Relaxed structures from a DFT study of the etch step (*Si)SiF3 + H2O(g) → *SiH + SiF3(OH)(g) (H2O breaking the last Si-Si back bond; once the site has reacted with 2 F2) on Si(100)-(2×1), with one F on each dimer atom

They can include metastable forms, forms that only their symmetry keeps from distorting, and reference structures, such as a clean host or a free molecule. Many lattices were held, and may come from another functional. Learned potentials proposed many of the starting structures, and made any amorphous part.

A slab (12 F, 18 H, 1 O and 56 Si atoms), relaxed in r2SCAN+rVV10 with the first 32 atoms held:
87
Lattice="10.8715 0 0 0 10.8715 0 0 0 27.5" pbc="T T F"
H 0.81 0.81 6
H 6.24 0.8 6
H 1.91 1.91 6
H 7.35 1.91 6
H 3.52 3.52 6
H 8.96 3.52 6
H 4.63 4.63 6
H 10.07 4.63 6
H 0.8 6.24 6
H 6.24 6.24 6
H 1.91 7.35 6
H 7.35 7.35 6
H 3.52 8.96 6
H 8.96 8.96 6
H 4.63 10.07 6
H 10.07 10.07 6
Si 0 0 6.93
Si 5.44 0 6.93
Si 2.72 2.72 6.93
Si 8.15 2.72 6.93
Si 0 5.44 6.93
Si 5.44 5.44 6.93
Si 2.72 8.15 6.93
Si 8.15 8.15 6.93
Si 4.08 1.36 8.29
Si 9.51 1.36 8.29
Si 1.36 4.08 8.29
Si 6.79 4.08 8.29
Si 4.08 6.79 8.29
Si 9.51 6.79 8.29
Si 1.36 9.51 8.29
Si 6.79 9.51 8.29
Si 8.131 0.014 9.641
Si 5.45 2.696 9.64
Si 10.866 2.731 9.645
Si 8.172 5.419 9.64
Si 2.697 5.451 9.646
Si 0.019 8.124 9.646
Si 5.415 8.168 9.648
Si 2.732 0.001 9.653
Si 4.09 4.082 10.927
Si 6.784 6.775 10.936
Si 9.508 9.508 10.926
Si 1.375 1.391 10.979
Si 9.518 4.068 11.044
Si 6.78 1.348 11.06
Si 1.37 6.799 11.074
Si 4.056 9.506 11.054
Si 2.736 2.793 12.322
Si 5.398 5.452 12.27
Si 8.124 8.165 12.256
Si 0.006 10.855 12.256
Si 8.163 2.701 12.42
Si 10.861 5.431 12.445
Si 5.41 10.859 12.449
Si 2.767 8.117 12.462
Si 9.516 1.247 13.703
Si 3.975 1.38 13.734
Si 6.753 4.12 13.66
Si 4.025 6.599 13.748
Si 9.439 6.841 13.697
Si 1.299 9.515 13.705
Si 1.287 3.965 13.768
Si 6.804 9.454 13.757
Si 5.869 7.552 14.732
Si 2.16 0.451 14.93
Si 0.414 2.125 14.931
Si 7.625 5.93 14.859
Si 10.332 8.641 14.9
Si 8.623 10.337 14.928
Si 5.363 2.79 14.981
F 1.981 4.767 15.013
F 6.261 1.91 15.967
F 4.497 3.72 16.021
F 2.399 7.944 16.306
F 2.567 0.075 16.446
F 0.055 2.53 16.448
F 7.921 5.599 16.411
F 5.493 7.729 16.407
F 10.657 8.243 16.44
F 8.318 10.698 16.464
H 3.944 5.202 16.597
H 4.664 6.679 16.863
O 3.903 6.023 17.166
F 1.303 5.812 17.396
Si 2.444 6.853 17.41
F 2.603 7.511 18.806

A slab (12 F, 18 H, 1 O and 56 Si atoms), relaxed in r2SCAN+rVV10 with the first 32 atoms held:
87
Lattice="10.8715 0 0 0 10.8715 0 0 0 27.5" pbc="T T F"
H 0.81 0.81 6
H 6.24 0.8 6
H 1.91 1.91 6
H 7.35 1.91 6
H 3.52 3.52 6
H 8.96 3.52 6
H 4.63 4.63 6
H 10.07 4.63 6
H 0.8 6.24 6
H 6.24 6.24 6
H 1.91 7.35 6
H 7.35 7.35 6
H 3.52 8.96 6
H 8.96 8.96 6
H 4.63 10.07 6
H 10.07 10.07 6
Si 0 0 6.93
Si 5.44 0 6.93
Si 2.72 2.72 6.93
Si 8.15 2.72 6.93
Si 0 5.44 6.93
Si 5.44 5.44 6.93
Si 2.72 8.15 6.93
Si 8.15 8.15 6.93
Si 4.08 1.36 8.29
Si 9.51 1.36 8.29
Si 1.36 4.08 8.29
Si 6.79 4.08 8.29
Si 4.08 6.79 8.29
Si 9.51 6.79 8.29
Si 1.36 9.51 8.29
Si 6.79 9.51 8.29
Si 8.132 0.018 9.645
Si 5.447 2.702 9.648
Si 10.864 2.731 9.647
Si 8.174 5.414 9.635
Si 2.698 5.452 9.649
Si 0.025 8.121 9.642
Si 5.418 8.162 9.64
Si 2.727 0.005 9.652
Si 4.08 4.086 10.945
Si 6.808 6.788 10.926
Si 9.525 9.511 10.916
Si 1.376 1.399 10.986
Si 9.507 4.062 11.047
Si 4.062 9.505 11.034
Si 6.783 1.36 11.066
Si 1.356 6.779 11.078
Si 8.16 8.157 12.241
Si 2.734 2.794 12.347
Si 5.451 5.435 12.255
Si 0.008 10.86 12.256
Si 8.153 2.718 12.448
Si 2.723 8.157 12.439
Si 5.414 10.848 12.425
Si 10.837 5.418 12.456
Si 9.504 1.234 13.701
Si 3.984 1.35 13.715
Si 6.756 4.144 13.727
Si 4.194 6.799 13.673
Si 9.43 6.836 13.719
Si 6.84 9.45 13.693
Si 1.289 9.528 13.722
Si 1.231 3.935 13.792
H 3.458 5.827 14.498
Si 2.18 0.44 14.948
Si 0.398 2.076 14.948
Si 5.945 7.691 14.933
Si 10.346 8.632 14.916
Si 8.624 10.321 14.918
Si 5.395 2.704 14.988
F 1.853 4.757 15.048
Si 7.636 5.955 14.96
F 6.374 1.775 15.841
F 4.505 3.506 16.059
F 2.642 7.86 16.101
F 5.567 8.218 16.4
F 10.694 8.276 16.439
F 8.298 10.667 16.446
F 2.601 0.082 16.451
F 0.023 2.478 16.454
F 8.048 5.555 16.454
H 3.909 5.078 16.962
O 4.093 5.983 17.235
Si 2.918 7.049 17.439
F 1.564 6.373 17.845
F 3.335 8.096 18.518

A slab (12 F, 18 H, 1 O and 56 Si atoms), relaxed in r2SCAN+rVV10 with the first 32 atoms held:
87
Lattice="10.8715 0 0 0 10.8715 0 0 0 27.5" pbc="T T F"
H 0.81 0.81 6
H 6.24 0.8 6
H 1.91 1.91 6
H 7.35 1.91 6
H 3.52 3.52 6
H 8.96 3.52 6
H 4.63 4.63 6
H 10.07 4.63 6
H 0.8 6.24 6
H 6.24 6.24 6
H 1.91 7.35 6
H 7.35 7.35 6
H 3.52 8.96 6
H 8.96 8.96 6
H 4.63 10.07 6
H 10.07 10.07 6
Si 0 0 6.93
Si 5.44 0 6.93
Si 2.72 2.72 6.93
Si 8.15 2.72 6.93
Si 0 5.44 6.93
Si 5.44 5.44 6.93
Si 2.72 8.15 6.93
Si 8.15 8.15 6.93
Si 4.08 1.36 8.29
Si 9.51 1.36 8.29
Si 1.36 4.08 8.29
Si 6.79 4.08 8.29
Si 4.08 6.79 8.29
Si 9.51 6.79 8.29
Si 1.36 9.51 8.29
Si 6.79 9.51 8.29
Si 8.13 0.027 9.642
Si 10.847 2.741 9.636
Si 0.029 8.129 9.648
Si 5.424 8.145 9.648
Si 2.74 10.845 9.614
Si 5.455 2.711 9.652
Si 8.148 5.425 9.671
Si 2.707 5.457 9.651
Si 1.334 1.315 10.886
Si 9.501 9.503 10.913
Si 4.07 4.076 10.955
Si 6.73 6.754 11.011
Si 4.092 9.52 11.016
Si 6.804 1.385 11.072
Si 9.529 4.092 11.068
Si 1.398 6.812 11.082
Si 2.712 2.646 12.186
Si 8.146 8.15 12.238
Si 10.853 10.865 12.247
Si 5.351 5.392 12.413
Si 2.756 8.221 12.449
Si 5.442 10.854 12.41
Si 8.152 2.767 12.468
Si 0.034 5.45 12.46
Si 1.383 3.887 13.633
Si 3.994 1.348 13.662
Si 9.565 1.327 13.7
Si 9.471 6.87 13.685
Si 6.908 9.52 13.694
Si 1.294 9.583 13.721
Si 6.764 4.147 13.832
Si 4.194 6.92 13.814
F 2.608 4.502 14.544
Si 2.205 0.492 14.94
Si 0.478 2.18 14.938
Si 10.348 8.679 14.901
Si 8.687 10.408 14.906
Si 5.398 2.637 15.016
Si 7.731 5.983 14.978
Si 6.082 7.754 14.956
F 1.256 6.416 15.377
F 6.393 1.612 15.738
Si 2.801 6.683 15.67
F 4.476 3.245 16.162
F 2.805 8.158 16.26
F 2.625 0.154 16.447
F 0.093 2.617 16.431
F 8.407 5.707 16.41
F 10.64 8.377 16.448
F 8.369 10.72 16.445
F 5.711 8.206 16.453
O 5.964 5.307 16.931
F 3.192 5.733 16.873
H 5.047 5.175 17.2
H 6.424 5.678 17.691

A slab (12 F, 18 H, 1 O and 56 Si atoms), relaxed in r2SCAN+rVV10 with the first 32 atoms held:
87
Lattice="10.8715 0 0 0 10.8715 0 0 0 27.5" pbc="T T F"
H 0.81 0.81 6
H 6.24 0.8 6
H 1.91 1.91 6
H 7.35 1.91 6
H 3.52 3.52 6
H 8.96 3.52 6
H 4.63 4.63 6
H 10.07 4.63 6
H 0.8 6.24 6
H 6.24 6.24 6
H 1.91 7.35 6
H 7.35 7.35 6
H 3.52 8.96 6
H 8.96 8.96 6
H 4.63 10.07 6
H 10.07 10.07 6
Si 0 0 6.93
Si 5.44 0 6.93
Si 2.72 2.72 6.93
Si 8.15 2.72 6.93
Si 0 5.44 6.93
Si 5.44 5.44 6.93
Si 2.72 8.15 6.93
Si 8.15 8.15 6.93
Si 4.08 1.36 8.29
Si 9.51 1.36 8.29
Si 1.36 4.08 8.29
Si 6.79 4.08 8.29
Si 4.08 6.79 8.29
Si 9.51 6.79 8.29
Si 1.36 9.51 8.29
Si 6.79 9.51 8.29
Si 8.132 0.02 9.644
Si 10.854 2.738 9.628
Si 0.034 8.126 9.649
Si 2.749 10.83 9.615
Si 5.448 2.72 9.652
Si 8.145 5.427 9.67
Si 2.699 5.46 9.651
Si 5.422 8.155 9.652
Si 1.333 1.298 10.87
Si 9.507 9.495 10.918
Si 4.056 4.083 10.958
Si 6.725 6.759 11.009
Si 4.086 9.511 11.046
Si 6.801 1.387 11.058
Si 9.543 4.098 11.051
Si 1.4 6.819 11.093
Si 2.697 2.629 12.169
Si 8.154 8.136 12.245
Si 10.858 10.864 12.247
Si 5.434 0.013 12.419
Si 8.18 2.754 12.429
Si 5.312 5.436 12.407
Si 0.033 5.449 12.462
Si 2.765 8.194 12.49
Si 1.381 3.881 13.614
Si 9.579 1.332 13.702
Si 3.989 1.386 13.694
Si 6.784 4.164 13.72
Si 9.497 6.874 13.719
Si 1.305 9.591 13.718
Si 6.936 9.561 13.664
Si 4.145 6.884 13.914
F 2.683 4.473 14.419
Si 7.692 5.991 14.907
Si 6.085 7.787 14.855
Si 10.382 8.686 14.922
Si 8.709 10.41 14.919
Si 2.202 0.499 14.954
Si 0.483 2.198 14.953
Si 5.457 2.701 14.969
F 1.402 6.694 14.97
F 6.423 1.657 15.701
Si 2.785 6.502 15.869
F 4.733 3.487 16.177
F 0.063 2.619 16.439
F 5.848 8.167 16.432
F 8.349 10.729 16.447
F 2.629 0.13 16.453
F 7.95 5.625 16.455
F 10.667 8.361 16.464
F 2.767 7.924 16.591
F 2.16 5.323 16.741
H 4.706 5.185 17.021
O 4.362 6.091 17.042
H 5.074 6.752 17.116

A slab (12 F, 18 H, 1 O and 56 Si atoms), relaxed in r2SCAN+rVV10 with the first 32 atoms held:
87
Lattice="10.8715 0 0 0 10.8715 0 0 0 27.5" pbc="T T F"
H 0.81 0.81 6
H 6.24 0.8 6
H 1.91 1.91 6
H 7.35 1.91 6
H 3.52 3.52 6
H 8.96 3.52 6
H 4.63 4.63 6
H 10.07 4.63 6
H 0.8 6.24 6
H 6.24 6.24 6
H 1.91 7.35 6
H 7.35 7.35 6
H 3.52 8.96 6
H 8.96 8.96 6
H 4.63 10.07 6
H 10.07 10.07 6
Si 0 0 6.93
Si 5.44 0 6.93
Si 2.72 2.72 6.93
Si 8.15 2.72 6.93
Si 0 5.44 6.93
Si 5.44 5.44 6.93
Si 2.72 8.15 6.93
Si 8.15 8.15 6.93
Si 4.08 1.36 8.29
Si 9.51 1.36 8.29
Si 1.36 4.08 8.29
Si 6.79 4.08 8.29
Si 4.08 6.79 8.29
Si 9.51 6.79 8.29
Si 1.36 9.51 8.29
Si 6.79 9.51 8.29
Si 8.13 0.028 9.643
Si 10.847 2.74 9.636
Si 0.029 8.129 9.648
Si 5.424 8.145 9.647
Si 2.741 10.845 9.613
Si 5.455 2.71 9.652
Si 8.149 5.425 9.671
Si 2.707 5.457 9.652
Si 1.334 1.314 10.886
Si 9.501 9.503 10.913
Si 4.068 4.074 10.955
Si 6.73 6.753 11.01
Si 4.092 9.522 11.015
Si 6.804 1.384 11.073
Si 9.529 4.091 11.069
Si 1.397 6.812 11.083
Si 2.713 2.644 12.186
Si 8.145 8.148 12.235
Si 10.854 10.864 12.248
Si 5.352 5.39 12.41
Si 2.756 8.224 12.446
Si 5.442 10.853 12.411
Si 8.151 2.767 12.472
Si 0.035 5.447 12.461
Si 1.384 3.884 13.635
Si 3.996 1.349 13.664
Si 9.565 1.326 13.703
Si 9.471 6.87 13.682
Si 6.909 9.517 13.692
Si 1.295 9.584 13.723
Si 6.762 4.148 13.835
Si 4.195 6.921 13.805
F 2.612 4.498 14.543
Si 2.208 0.492 14.943
Si 0.478 2.179 14.943
Si 10.349 8.676 14.901
Si 8.688 10.404 14.906
Si 5.397 2.638 15.021
Si 7.731 5.985 14.975
Si 6.08 7.754 14.953
F 1.253 6.41 15.36
F 6.398 1.613 15.733
Si 2.797 6.683 15.655
F 4.479 3.242 16.172
F 2.79 8.162 16.235
F 2.636 0.153 16.447
F 0.089 2.619 16.434
F 8.409 5.703 16.404
F 10.639 8.37 16.448
F 8.364 10.709 16.444
F 5.696 8.199 16.45
O 5.962 5.306 16.947
F 3.188 5.745 16.868
H 5.035 5.216 17.201
H 6.411 5.716 17.693

A slab (9 F, 17 H and 55 Si atoms), relaxed in r2SCAN+rVV10 with the first 32 atoms held:
81
Lattice="10.8715 0 0 0 10.8715 0 0 0 27.5" pbc="T T F"
H 0.81 0.81 6
H 6.24 0.8 6
H 1.91 1.91 6
H 7.35 1.91 6
H 3.52 3.52 6
H 8.96 3.52 6
H 4.63 4.63 6
H 10.07 4.63 6
H 0.8 6.24 6
H 6.24 6.24 6
H 1.91 7.35 6
H 7.35 7.35 6
H 3.52 8.96 6
H 8.96 8.96 6
H 4.63 10.07 6
H 10.07 10.07 6
Si 0 0 6.93
Si 5.44 0 6.93
Si 2.72 2.72 6.93
Si 8.15 2.72 6.93
Si 0 5.44 6.93
Si 5.44 5.44 6.93
Si 2.72 8.15 6.93
Si 8.15 8.15 6.93
Si 4.08 1.36 8.29
Si 9.51 1.36 8.29
Si 1.36 4.08 8.29
Si 6.79 4.08 8.29
Si 4.08 6.79 8.29
Si 9.51 6.79 8.29
Si 1.36 9.51 8.29
Si 6.79 9.51 8.29
Si 8.131 0.018 9.644
Si 5.449 2.701 9.648
Si 10.866 2.731 9.643
Si 8.165 5.417 9.64
Si 2.7 5.452 9.647
Si 0.023 8.124 9.643
Si 5.418 8.164 9.642
Si 2.728 0.003 9.653
Si 4.079 4.083 10.941
Si 6.792 6.787 10.941
Si 9.518 9.509 10.919
Si 1.376 1.397 10.981
Si 9.508 4.063 11.037
Si 4.071 9.512 11.04
Si 6.785 1.358 11.067
Si 1.362 6.784 11.074
Si 2.738 2.786 12.339
Si 5.432 5.426 12.274
Si 8.153 8.159 12.252
Si 0.005 10.863 12.251
Si 8.163 2.715 12.437
Si 10.841 5.419 12.437
Si 2.732 8.16 12.438
Si 5.418 10.856 12.441
Si 9.512 1.239 13.702
Si 4.001 1.376 13.732
Si 6.776 4.142 13.712
Si 4.193 6.809 13.697
Si 9.45 6.842 13.709
Si 1.304 9.547 13.71
Si 6.851 9.464 13.716
Si 1.237 3.938 13.766
H 3.453 5.941 14.635
Si 2.19 0.46 14.944
Si 0.406 2.093 14.941
Si 7.662 5.949 14.94
Si 5.97 7.681 14.928
Si 10.371 8.635 14.904
Si 8.646 10.326 14.928
Si 5.41 2.745 15.007
F 1.863 4.774 14.999
F 6.38 1.796 15.85
F 4.557 3.603 16.041
F 2.597 0.073 16.444
F 0.026 2.509 16.441
F 8.055 5.549 16.441
F 5.563 8.072 16.428
F 10.76 8.252 16.411
F 8.325 10.673 16.456
